Relaxed crystal structures

TiCoSn (F-43m), relaxed in PBE:
{"group": "F-43m", "cell": {"a": 5.953}, "sites": [["Ti", "4a", 0, 0, 0], ["Co", "4c", 0.25, 0.25, 0.25], ["Sn", "4b", 0.5, 0.5, 0.5]]}

ScTiRe (I4mm), relaxed in r2SCAN:
{"group": "I4mm", "cell": {"a": 3.235, "c": 10.426}, "sites": [["Ti", "2a", 0, 0, 0], ["Re", "2a", 0, 0, 0.6196], ["Sc", "2a", 0, 0, 0.2823]]}

TiTaNb (P4/nmm), relaxed in r2SCAN:
{"group": "P4/nmm", "origin": 2, "cell": {"a": 3.309, "c": 9.787}, "sites": [["Ti", "2c", 0.25, 0.25, 0.0873], ["Nb", "2c", 0.25, 0.25, 0.7507], ["Ta", "2c", 0.25, 0.25, 0.4145]]}
